Relaxed structures from a DFT study of Ir(MeCp)(chd) adsorbed on Ir(111) precovered with 1.2 (MeCp) per nm²

They can include metastable forms and reference structures, such as a clean host or a free molecule. Learned potentials proposed many of the starting structures, and made any amorphous part.

A slab (C24H29Ir151), relaxed in rev-vdW-DF2 with the first 100 atoms held:
204
Lattice="13.643 0 0 -6.8215 11.8152 0 0 0 32.5" pbc="T T F"
Ir 1.364 0.788 6
Ir 4.093 0.788 6
Ir 6.821 0.788 6
Ir 9.55 0.788 6
Ir 12.279 0.788 6
Ir 0 3.151 6
Ir 2.729 3.151 6
Ir 5.457 3.151 6
Ir 8.186 3.151 6
Ir 10.914 3.151 6
Ir -1.364 5.514 6
Ir 1.364 5.514 6
Ir 4.093 5.514 6
Ir 6.822 5.514 6
Ir 9.55 5.514 6
Ir -2.729 7.877 6
Ir 0 7.877 6
Ir 2.729 7.877 6
Ir 5.457 7.877 6
Ir 8.186 7.877 6
Ir -4.093 10.24 6
Ir -1.364 10.24 6
Ir 1.364 10.24 6
Ir 4.093 10.24 6
Ir 6.822 10.24 6
Ir 0 0 8.228
Ir 2.729 0 8.228
Ir 5.457 0 8.228
Ir 8.186 0 8.228
Ir 10.914 0 8.228
Ir -1.364 2.363 8.228
Ir 1.364 2.363 8.228
Ir 4.093 2.363 8.228
Ir 6.822 2.363 8.228
Ir 9.55 2.363 8.228
Ir -2.729 4.726 8.228
Ir 0 4.726 8.228
Ir 2.729 4.726 8.228
Ir 5.457 4.726 8.228
Ir 8.186 4.726 8.228
Ir -4.093 7.089 8.228
Ir -1.364 7.089 8.228
Ir 1.364 7.089 8.228
Ir 4.093 7.089 8.228
Ir 6.821 7.089 8.228
Ir -5.457 9.452 8.228
Ir -2.729 9.452 8.228
Ir 0 9.452 8.228
Ir 2.729 9.452 8.228
Ir 5.457 9.452 8.228
Ir 0 1.575 10.456
Ir 2.729 1.575 10.456
Ir 5.457 1.575 10.456
Ir 8.186 1.575 10.456
Ir 10.914 1.575 10.456
Ir -1.364 3.938 10.456
Ir 1.364 3.938 10.456
Ir 4.093 3.938 10.456
Ir 6.822 3.938 10.456
Ir 9.55 3.938 10.456
Ir -2.729 6.301 10.456
Ir 0 6.301 10.456
Ir 2.729 6.301 10.456
Ir 5.457 6.301 10.456
Ir 8.186 6.301 10.456
Ir -4.093 8.665 10.456
Ir -1.364 8.665 10.456
Ir 1.364 8.665 10.456
Ir 4.093 8.665 10.456
Ir 6.821 8.665 10.456
Ir -5.457 11.027 10.456
Ir -2.729 11.027 10.456
Ir 0 11.027 10.456
Ir 2.729 11.027 10.456
Ir 5.457 11.027 10.456
Ir 1.364 0.788 12.684
Ir 4.093 0.788 12.684
Ir 6.821 0.788 12.684
Ir 9.55 0.788 12.684
Ir 12.279 0.788 12.684
Ir 0 3.151 12.684
Ir 2.729 3.151 12.684
Ir 5.457 3.151 12.684
Ir 8.186 3.151 12.684
Ir 10.914 3.151 12.684
Ir -1.364 5.514 12.684
Ir 1.364 5.514 12.684
Ir 4.093 5.514 12.684
Ir 6.822 5.514 12.684
Ir 9.55 5.514 12.684
Ir -2.729 7.877 12.684
Ir 0 7.877 12.684
Ir 2.729 7.877 12.684
Ir 5.457 7.877 12.684
Ir 8.186 7.877 12.684
Ir -4.093 10.24 12.684
Ir -1.364 10.24 12.684
Ir 1.364 10.24 12.684
Ir 4.093 10.24 12.684
Ir 6.822 10.24 12.684
Ir -1.366 2.374 14.9
Ir 1.367 2.363 14.893
Ir 4.093 2.362 14.897
Ir 6.818 2.363 14.893
Ir 9.549 2.363 14.888
Ir -2.724 4.732 14.908
Ir -0.002 4.727 14.907
Ir 2.73 4.745 14.915
Ir 5.453 4.739 14.906
Ir 8.185 4.731 14.894
Ir -4.099 7.11 14.915
Ir -1.364 7.1 14.907
Ir 1.381 7.085 14.909
Ir 4.09 7.091 14.918
Ir 6.815 7.091 14.906
Ir -5.446 9.443 14.913
Ir -0.009 9.447 14.911
Ir 2.742 9.44 14.911
Ir 5.444 9.443 14.916
Ir -2.732 9.453 14.917
Ir -6.818 11.809 14.897
Ir -4.079 11.804 14.907
Ir -1.38 11.807 14.914
Ir 1.36 11.809 14.898
Ir 4.093 11.805 14.885
Ir 1.343 8.683 17.049
Ir 0.003 1.572 17.074
Ir 2.723 1.593 17.073
Ir 5.463 1.598 17.081
Ir 8.188 1.579 17.084
Ir 10.904 1.563 17.067
Ir 1.358 3.919 17.076
Ir 4.093 3.9 17.06
Ir 6.831 3.928 17.08
Ir 9.532 3.928 17.069
Ir -2.728 6.275 17.058
Ir -0.01 6.295 17.065
Ir 8.18 6.279 17.077
Ir 6.831 8.674 17.056
Ir -5.49 11.054 17.051
Ir 0.034 11.051 17.061
Ir 2.726 11.057 17.073
Ir 5.455 11.057 17.081
Ir -1.369 3.929 17.15
Ir 5.485 6.286 17.153
Ir -1.339 8.648 17.167
Ir 2.711 6.276 17.271
Ir -4.115 8.643 17.274
Ir 4.099 8.696 17.276
Ir -2.719 11.059 17.265
C 5.006 6.576 19.213
C -1.85 8.946 19.22
C 3.617 6.002 19.259
C 2.641 7.057 19.312
C 4.782 8.063 19.261
C -3.247 8.386 19.264
C 3.373 8.355 19.312
C -4.21 9.455 19.307
C -2.058 10.436 19.259
C -3.462 10.743 19.304
C -1.37 3.924 19.636
H -1.006 4.95 19.558
H 3.447 5.001 19.662
H -3.429 7.393 19.681
H 5.547 8.724 19.677
H -5.204 9.372 19.749
H -1.285 11.091 19.667
H -3.881 11.652 19.738
H 10.039 4.226 19.817
H 1.653 6.955 19.763
H 2.947 9.256 19.755
H 5.766 11.537 19.808
H 0.531 2.752 20.011
C 10.904 3.578 19.951
C -0.555 2.799 20.078
H 6.121 4.922 20.064
H 7 6.466 20.054
H -0.758 7.297 20.108
H 0.121 8.849 20.109
C 6.008 6.008 20.199
C -0.87 8.386 20.232
C 10.879 2.228 20.416
C 12.235 1.719 20.47
H 9.983 1.649 20.634
C 12.635 0.31 20.749
H 0.024 0.255 21.126
H 5.678 6.203 21.238
H -1.222 8.585 21.263
H 5.142 11.655 21.482
Ir -1.636 3.368 21.924
H 0.827 4.134 23.088
H -1.016 5.865 23.154
C -0.161 3.814 23.434
C -1.19 4.822 23.426
H 10.24 4.937 23.535
C 11.127 4.307 23.617
H 10.106 2.403 23.715
C 11.095 2.869 23.78
H 0.54 1.94 24.207
H 12.047 1.097 24.519
C -0.153 2.741 24.509
C 12.071 2.18 24.715
H 0.248 3.162 25.45
H 11.736 2.313 25.761

A slab (C24H29Ir151), relaxed in rev-vdW-DF2 with the first 100 atoms held:
204
Lattice="13.643 0 0 -6.8215 11.8152 0 0 0 32.5" pbc="T T F"
Ir 1.364 0.788 6
Ir 4.093 0.788 6
Ir 6.821 0.788 6
Ir 9.55 0.788 6
Ir 12.279 0.788 6
Ir 0 3.151 6
Ir 2.729 3.151 6
Ir 5.457 3.151 6
Ir 8.186 3.151 6
Ir 10.914 3.151 6
Ir -1.364 5.514 6
Ir 1.364 5.514 6
Ir 4.093 5.514 6
Ir 6.822 5.514 6
Ir 9.55 5.514 6
Ir -2.729 7.877 6
Ir 0 7.877 6
Ir 2.729 7.877 6
Ir 5.457 7.877 6
Ir 8.186 7.877 6
Ir -4.093 10.24 6
Ir -1.364 10.24 6
Ir 1.364 10.24 6
Ir 4.093 10.24 6
Ir 6.822 10.24 6
Ir 0 0 8.228
Ir 2.729 0 8.228
Ir 5.457 0 8.228
Ir 8.186 0 8.228
Ir 10.914 0 8.228
Ir -1.364 2.363 8.228
Ir 1.364 2.363 8.228
Ir 4.093 2.363 8.228
Ir 6.822 2.363 8.228
Ir 9.55 2.363 8.228
Ir -2.729 4.726 8.228
Ir 0 4.726 8.228
Ir 2.729 4.726 8.228
Ir 5.457 4.726 8.228
Ir 8.186 4.726 8.228
Ir -4.093 7.089 8.228
Ir -1.364 7.089 8.228
Ir 1.364 7.089 8.228
Ir 4.093 7.089 8.228
Ir 6.821 7.089 8.228
Ir -5.457 9.452 8.228
Ir -2.729 9.452 8.228
Ir 0 9.452 8.228
Ir 2.729 9.452 8.228
Ir 5.457 9.452 8.228
Ir 0 1.575 10.456
Ir 2.729 1.575 10.456
Ir 5.457 1.575 10.456
Ir 8.186 1.575 10.456
Ir 10.914 1.575 10.456
Ir -1.364 3.938 10.456
Ir 1.364 3.938 10.456
Ir 4.093 3.938 10.456
Ir 6.822 3.938 10.456
Ir 9.55 3.938 10.456
Ir -2.729 6.301 10.456
Ir 0 6.301 10.456
Ir 2.729 6.301 10.456
Ir 5.457 6.301 10.456
Ir 8.186 6.301 10.456
Ir -4.093 8.665 10.456
Ir -1.364 8.665 10.456
Ir 1.364 8.665 10.456
Ir 4.093 8.665 10.456
Ir 6.821 8.665 10.456
Ir -5.457 11.027 10.456
Ir -2.729 11.027 10.456
Ir 0 11.027 10.456
Ir 2.729 11.027 10.456
Ir 5.457 11.027 10.456
Ir 1.364 0.788 12.684
Ir 4.093 0.788 12.684
Ir 6.821 0.788 12.684
Ir 9.55 0.788 12.684
Ir 12.279 0.788 12.684
Ir 0 3.151 12.684
Ir 2.729 3.151 12.684
Ir 5.457 3.151 12.684
Ir 8.186 3.151 12.684
Ir 10.914 3.151 12.684
Ir -1.364 5.514 12.684
Ir 1.364 5.514 12.684
Ir 4.093 5.514 12.684
Ir 6.822 5.514 12.684
Ir 9.55 5.514 12.684
Ir -2.729 7.877 12.684
Ir 0 7.877 12.684
Ir 2.729 7.877 12.684
Ir 5.457 7.877 12.684
Ir 8.186 7.877 12.684
Ir -4.093 10.24 12.684
Ir -1.364 10.24 12.684
Ir 1.364 10.24 12.684
Ir 4.093 10.24 12.684
Ir 6.822 10.24 12.684
Ir 5.453 0.019 14.922
Ir 8.184 0.011 14.907
Ir -1.36 2.353 14.905
Ir 1.363 2.352 14.906
Ir 4.106 2.354 14.914
Ir 6.819 2.361 14.919
Ir 9.543 2.36 14.909
Ir 0.001 4.717 14.888
Ir 2.734 4.718 14.898
Ir 5.475 4.709 14.91
Ir 8.172 4.715 14.915
Ir 10.91 4.72 14.9
Ir -1.366 7.088 14.893
Ir 1.365 7.088 14.886
Ir 4.099 7.087 14.895
Ir 6.822 7.088 14.899
Ir 9.547 7.09 14.897
Ir -5.46 9.474 14.913
Ir -2.732 9.457 14.894
Ir 0 9.458 14.896
Ir 2.734 9.457 14.889
Ir 5.463 9.473 14.914
Ir -6.821 11.813 14.92
Ir -4.102 11.807 14.921
Ir 4.106 11.807 14.918
Ir 0.002 1.612 17.147
Ir 2.742 1.587 17.058
Ir 8.21 1.558 17.142
Ir 10.898 1.592 17.057
Ir -1.365 3.955 17.075
Ir 1.362 3.959 17.078
Ir 4.058 3.961 17.053
Ir 9.585 3.961 17.065
Ir -2.724 6.307 17.083
Ir 0.002 6.301 17.076
Ir 2.723 6.302 17.078
Ir 5.452 6.32 17.067
Ir 8.193 6.322 17.082
Ir -4.072 8.649 17.079
Ir 4.067 8.646 17.075
Ir 6.822 8.626 17.053
Ir -1.363 8.652 17.081
Ir 1.363 8.654 17.075
Ir -2.726 10.998 17.082
Ir -0.002 10.983 17.062
Ir 2.717 11.003 17.073
Ir 5.443 1.564 17.277
Ir 6.826 3.973 17.29
Ir -5.439 11.015 17.281
Ir 5.424 11.013 17.295
C 0.012 1.044 19.193
C 7.724 1.83 19.19
C 1.186 0.12 19.277
C 12.463 0.149 19.282
C 6.338 1.276 19.273
C 5.395 2.357 19.328
C 7.55 3.309 19.28
C -6.097 10.575 19.327
C 6.152 3.649 19.372
C 6.047 10.584 19.371
H 6.15 0.278 19.671
H 2.146 0.447 19.68
H 11.513 0.509 19.685
H 8.339 3.953 19.676
H -0.267 6.255 19.722
H 1.579 10.331 19.653
H 8.491 1.366 19.823
H 0.023 1.942 19.822
H 4.402 2.283 19.777
H -5.531 9.754 19.771
H 4.601 5.078 19.876
H 2.505 6.63 19.872
H 5.587 8.527 19.869
H -0.593 9.06 19.903
H 6.265 5.694 20.062
H 4.216 9.647 20.063
C 5.624 4.807 20.175
C 5.306 9.548 20.172
C 1.063 10.25 20.617
H -0.143 4.753 20.653
C -0.216 5.85 20.748
C -0.209 9.58 20.793
C 2.249 6.704 20.931
H 5.602 4.524 21.244
H 5.559 9.673 21.242
H -1.837 10.957 21.201
H -1.162 6.092 21.254
C 0.958 6.4 21.489
C -1.271 10.151 21.712
H 4.144 7.454 21.878
Ir 1.33 8.557 21.872
H -2.006 9.359 21.93
C 1.673 10.652 21.853
H 2.681 11.073 21.895
C 3.108 7.144 21.985
C 1.028 6.646 22.905
C 0.868 10.315 23.008
C -0.615 10.662 23.008
H -0.739 11.757 23.11
C 2.355 7.132 23.204
H 0.228 6.467 23.619
H -1.094 10.212 23.89
H 1.363 10.411 23.98
H 2.728 7.401 24.189

A slab (C24H29Ir151), relaxed in rev-vdW-DF2 with the first 100 atoms held:
204
Lattice="13.643 0 0 -6.8215 11.8152 0 0 0 32.5" pbc="T T F"
Ir 1.364 0.788 6
Ir 4.093 0.788 6
Ir 6.821 0.788 6
Ir 9.55 0.788 6
Ir 12.279 0.788 6
Ir 0 3.151 6
Ir 2.729 3.151 6
Ir 5.457 3.151 6
Ir 8.186 3.151 6
Ir 10.914 3.151 6
Ir -1.364 5.514 6
Ir 1.364 5.514 6
Ir 4.093 5.514 6
Ir 6.822 5.514 6
Ir 9.55 5.514 6
Ir -2.729 7.877 6
Ir 0 7.877 6
Ir 2.729 7.877 6
Ir 5.457 7.877 6
Ir 8.186 7.877 6
Ir -4.093 10.24 6
Ir -1.364 10.24 6
Ir 1.364 10.24 6
Ir 4.093 10.24 6
Ir 6.822 10.24 6
Ir 0 0 8.228
Ir 2.729 0 8.228
Ir 5.457 0 8.228
Ir 8.186 0 8.228
Ir 10.914 0 8.228
Ir -1.364 2.363 8.228
Ir 1.364 2.363 8.228
Ir 4.093 2.363 8.228
Ir 6.822 2.363 8.228
Ir 9.55 2.363 8.228
Ir -2.729 4.726 8.228
Ir 0 4.726 8.228
Ir 2.729 4.726 8.228
Ir 5.457 4.726 8.228
Ir 8.186 4.726 8.228
Ir -4.093 7.089 8.228
Ir -1.364 7.089 8.228
Ir 1.364 7.089 8.228
Ir 4.093 7.089 8.228
Ir 6.821 7.089 8.228
Ir -5.457 9.452 8.228
Ir -2.729 9.452 8.228
Ir 0 9.452 8.228
Ir 2.729 9.452 8.228
Ir 5.457 9.452 8.228
Ir 0 1.575 10.456
Ir 2.729 1.575 10.456
Ir 5.457 1.575 10.456
Ir 8.186 1.575 10.456
Ir 10.914 1.575 10.456
Ir -1.364 3.938 10.456
Ir 1.364 3.938 10.456
Ir 4.093 3.938 10.456
Ir 6.822 3.938 10.456
Ir 9.55 3.938 10.456
Ir -2.729 6.301 10.456
Ir 0 6.301 10.456
Ir 2.729 6.301 10.456
Ir 5.457 6.301 10.456
Ir 8.186 6.301 10.456
Ir -4.093 8.665 10.456
Ir -1.364 8.665 10.456
Ir 1.364 8.665 10.456
Ir 4.093 8.665 10.456
Ir 6.821 8.665 10.456
Ir -5.457 11.027 10.456
Ir -2.729 11.027 10.456
Ir 0 11.027 10.456
Ir 2.729 11.027 10.456
Ir 5.457 11.027 10.456
Ir 1.364 0.788 12.684
Ir 4.093 0.788 12.684
Ir 6.821 0.788 12.684
Ir 9.55 0.788 12.684
Ir 12.279 0.788 12.684
Ir 0 3.151 12.684
Ir 2.729 3.151 12.684
Ir 5.457 3.151 12.684
Ir 8.186 3.151 12.684
Ir 10.914 3.151 12.684
Ir -1.364 5.514 12.684
Ir 1.364 5.514 12.684
Ir 4.093 5.514 12.684
Ir 6.822 5.514 12.684
Ir 9.55 5.514 12.684
Ir -2.729 7.877 12.684
Ir 0 7.877 12.684
Ir 2.729 7.877 12.684
Ir 5.457 7.877 12.684
Ir 8.186 7.877 12.684
Ir -4.093 10.24 12.684
Ir -1.364 10.24 12.684
Ir 1.364 10.24 12.684
Ir 4.093 10.24 12.684
Ir 6.822 10.24 12.684
Ir -1.364 2.361 14.894
Ir 1.369 2.358 14.896
Ir 4.103 2.356 14.906
Ir 6.816 2.359 14.908
Ir 9.541 2.363 14.896
Ir 0.001 4.722 14.896
Ir 2.739 4.726 14.891
Ir 5.459 4.738 14.918
Ir 8.18 4.737 14.906
Ir 10.908 4.727 14.889
Ir -1.368 7.097 14.897
Ir 1.366 7.092 14.896
Ir 4.112 7.081 14.912
Ir 6.82 7.09 14.919
Ir 9.538 7.089 14.908
Ir 5.475 9.437 14.91
Ir 8.178 9.446 14.916
Ir -2.729 9.467 14.913
Ir -0.005 9.474 14.911
Ir 2.73 9.452 14.897
Ir -6.817 11.808 14.895
Ir -4.077 11.8 14.923
Ir -1.366 11.812 14.919
Ir 1.348 11.806 14.915
Ir 4.093 11.812 14.895
Ir 4.059 8.683 17.05
Ir -0.01 1.58 17.079
Ir 2.694 1.598 17.062
Ir 5.453 1.604 17.14
Ir 8.223 1.595 17.065
Ir 10.913 1.576 17.076
Ir -1.367 3.943 17.082
Ir 1.36 3.94 17.08
Ir 4.064 3.936 17.08
Ir 6.83 3.915 17.062
Ir 9.565 3.931 17.076
Ir -2.716 6.29 17.075
Ir -0.002 6.301 17.079
Ir 2.702 6.289 17.074
Ir -1.367 8.623 17.055
Ir -4.078 8.668 17.061
Ir 1.381 8.652 17.066
Ir -5.477 11.047 17.082
Ir 2.746 11.021 17.077
Ir 5.452 11.054 17.076
Ir 8.214 6.284 17.162
Ir 5.434 6.279 17.27
Ir 6.827 8.693 17.272
Ir -2.747 11.024 17.283
Ir 0.033 11.019 17.297
C 5.44 1.054 19.189
C 7.714 6.57 19.219
C 4.271 0.124 19.275
C 6.638 0.168 19.281
C 6.319 6.009 19.263
C 5.352 7.074 19.309
C 7.503 8.059 19.265
C 6.098 8.364 19.31
C -2.079 10.582 19.329
C -0.581 10.601 19.372
H 0.198 6.181 19.603
H 3.312 0.45 19.68
H 7.588 0.535 19.676
H 6.138 5.013 19.674
H 4.358 6.986 19.748
H 8.273 8.714 19.679
H 5.422 1.952 19.82
H 5.677 9.269 19.751
H -2.634 9.756 19.777
H -0.104 8.55 19.872
H 11.875 1.374 20.035
H 0.914 1.028 20.113
H 8.806 4.905 20.07
H 9.707 6.438 20.061
H 1.251 9.689 20.064
C 0.395 1.978 20.214
C -1.028 2.161 20.16
C 8.71 5.993 20.206
C 0.164 9.572 20.177
C -1.296 3.558 20.302
H -2.28 4.021 20.325
C 1.012 3.274 20.368
H 2.078 3.487 20.381
C -0.047 4.249 20.479
C 0.125 5.723 20.613
H -0.734 6.183 21.125
H 1.046 5.975 21.158
H 8.382 6.19 21.244
H -0.094 9.692 21.246
Ir -0.178 2.821 22.167
H 1.002 0.562 23.34
C 0.681 1.557 23.667
H 12.177 0.903 23.847
H -0.317 5.072 23.834
C -0.739 1.715 23.896
C -0.039 4.018 23.94
C -1.138 3.085 24.049
H 2.677 2.225 24.084
H 11.456 3.377 24.118
H 2.032 4.44 24.3
C 1.678 2.296 24.543
C 1.254 3.768 24.696
H 1.75 1.799 25.527
H 1.124 4.037 25.761

A slab (C24H29Ir151), relaxed in rev-vdW-DF2 with the first 100 atoms held:
204
Lattice="13.643 0 0 -6.8215 11.8152 0 0 0 32.5" pbc="T T F"
Ir 1.364 0.788 6
Ir 4.093 0.788 6
Ir 6.821 0.788 6
Ir 9.55 0.788 6
Ir 12.279 0.788 6
Ir 0 3.151 6
Ir 2.729 3.151 6
Ir 5.457 3.151 6
Ir 8.186 3.151 6
Ir 10.914 3.151 6
Ir -1.364 5.514 6
Ir 1.364 5.514 6
Ir 4.093 5.514 6
Ir 6.822 5.514 6
Ir 9.55 5.514 6
Ir -2.729 7.877 6
Ir 0 7.877 6
Ir 2.729 7.877 6
Ir 5.457 7.877 6
Ir 8.186 7.877 6
Ir -4.093 10.24 6
Ir -1.364 10.24 6
Ir 1.364 10.24 6
Ir 4.093 10.24 6
Ir 6.822 10.24 6
Ir 0 0 8.228
Ir 2.729 0 8.228
Ir 5.457 0 8.228
Ir 8.186 0 8.228
Ir 10.914 0 8.228
Ir -1.364 2.363 8.228
Ir 1.364 2.363 8.228
Ir 4.093 2.363 8.228
Ir 6.822 2.363 8.228
Ir 9.55 2.363 8.228
Ir -2.729 4.726 8.228
Ir 0 4.726 8.228
Ir 2.729 4.726 8.228
Ir 5.457 4.726 8.228
Ir 8.186 4.726 8.228
Ir -4.093 7.089 8.228
Ir -1.364 7.089 8.228
Ir 1.364 7.089 8.228
Ir 4.093 7.089 8.228
Ir 6.821 7.089 8.228
Ir -5.457 9.452 8.228
Ir -2.729 9.452 8.228
Ir 0 9.452 8.228
Ir 2.729 9.452 8.228
Ir 5.457 9.452 8.228
Ir 0 1.575 10.456
Ir 2.729 1.575 10.456
Ir 5.457 1.575 10.456
Ir 8.186 1.575 10.456
Ir 10.914 1.575 10.456
Ir -1.364 3.938 10.456
Ir 1.364 3.938 10.456
Ir 4.093 3.938 10.456
Ir 6.822 3.938 10.456
Ir 9.55 3.938 10.456
Ir -2.729 6.301 10.456
Ir 0 6.301 10.456
Ir 2.729 6.301 10.456
Ir 5.457 6.301 10.456
Ir 8.186 6.301 10.456
Ir -4.093 8.665 10.456
Ir -1.364 8.665 10.456
Ir 1.364 8.665 10.456
Ir 4.093 8.665 10.456
Ir 6.821 8.665 10.456
Ir -5.457 11.027 10.456
Ir -2.729 11.027 10.456
Ir 0 11.027 10.456
Ir 2.729 11.027 10.456
Ir 5.457 11.027 10.456
Ir 1.364 0.788 12.684
Ir 4.093 0.788 12.684
Ir 6.821 0.788 12.684
Ir 9.55 0.788 12.684
Ir 12.279 0.788 12.684
Ir 0 3.151 12.684
Ir 2.729 3.151 12.684
Ir 5.457 3.151 12.684
Ir 8.186 3.151 12.684
Ir 10.914 3.151 12.684
Ir -1.364 5.514 12.684
Ir 1.364 5.514 12.684
Ir 4.093 5.514 12.684
Ir 6.822 5.514 12.684
Ir 9.55 5.514 12.684
Ir -2.729 7.877 12.684
Ir 0 7.877 12.684
Ir 2.729 7.877 12.684
Ir 5.457 7.877 12.684
Ir 8.186 7.877 12.684
Ir -4.093 10.24 12.684
Ir -1.364 10.24 12.684
Ir 1.364 10.24 12.684
Ir 4.093 10.24 12.684
Ir 6.822 10.24 12.684
Ir 2.733 0.001 14.918
Ir 10.918 -0.001 14.897
Ir -1.356 2.361 14.897
Ir 1.382 2.362 14.922
Ir 4.077 2.353 14.91
Ir 6.814 2.359 14.901
Ir 9.552 2.363 14.893
Ir -2.72 4.729 14.89
Ir 0.001 4.742 14.916
Ir 2.725 4.731 14.906
Ir 5.45 4.727 14.891
Ir 8.189 4.729 14.895
Ir -4.089 7.096 14.899
Ir -1.347 7.082 14.913
Ir 1.362 7.091 14.917
Ir 4.08 7.087 14.909
Ir 6.821 7.093 14.893
Ir 0.009 9.442 14.912
Ir 2.713 9.442 14.917
Ir -5.452 9.463 14.905
Ir -2.721 9.467 14.923
Ir 5.458 9.451 14.897
Ir -6.808 11.813 14.906
Ir -1.381 11.805 14.914
Ir 1.362 11.807 14.892
Ir -0.037 1.586 17.063
Ir 5.495 1.598 17.057
Ir 8.187 1.578 17.079
Ir 10.91 1.578 17.088
Ir -1.389 3.929 17.075
Ir 1.359 3.923 17.062
Ir 6.823 3.945 17.074
Ir 9.544 3.941 17.085
Ir 4.109 3.957 17.071
Ir -2.754 6.283 17.074
Ir 5.473 6.299 17.077
Ir 8.184 6.301 17.085
Ir -4.098 8.62 17.064
Ir -1.382 8.668 17.052
Ir 4.13 8.686 17.06
Ir 6.812 8.654 17.081
Ir 0.023 11.047 17.067
Ir 5.45 11.028 17.077
Ir 2.732 11.053 17.08
Ir 2.759 6.288 17.156
Ir -5.486 11.012 17.154
Ir 2.719 1.603 17.27
Ir -0.021 6.28 17.276
Ir 1.38 8.694 17.274
Ir -2.713 11.005 17.271
C 2.27 6.569 19.216
C -5 11.295 19.217
C 2.038 0.968 19.263
C 3.443 1.268 19.31
C 0.874 6.009 19.263
C -0.091 7.075 19.313
C 2.062 8.058 19.263
C 0.657 8.364 19.314
C -3.607 10.729 19.263
C -2.638 11.79 19.31
H 6.676 3.795 19.57
H 1.266 1.624 19.673
H 0.692 5.014 19.676
H 2.837 8.71 19.671
H -3.433 9.73 19.67
H 3.868 2.17 19.753
H -1.083 6.987 19.759
H 0.242 9.268 19.763
H -1.646 11.702 19.756
H 10.657 0.426 20.106
H 11.799 2.886 20.053
H 3.37 4.904 20.06
H 4.264 6.439 20.059
H 7.534 9.637 20.066
H 6.651 11.178 20.063
C 10.136 1.375 20.207
C 10.738 2.677 20.162
C 3.269 5.991 20.2
C -6 10.723 20.203
H 7.962 0.754 20.338
C 8.708 1.546 20.331
C 9.696 3.65 20.293
H 9.826 4.729 20.321
C 8.443 2.96 20.451
C 7.101 3.596 20.578
H 6.397 2.939 21.113
H 7.158 4.56 21.102
H 2.94 6.182 21.24
H -5.667 10.915 21.241
Ir 9.697 2.303 22.154
H 10.983 0.107 23.333
C 10.298 0.899 23.655
H 7.824 3.593 23.798
C 10.902 2.189 23.904
H 11.975 2.382 23.874
C 8.574 2.802 23.911
C 9.941 3.247 24.047
H 1.85 11.366 24.021
H 10.242 4.292 24.128
H 7.121 1.259 24.236
C 9.127 0.43 24.501
C 8.095 1.564 24.648
H 9.491 0.092 25.488
H 7.921 1.807 25.713
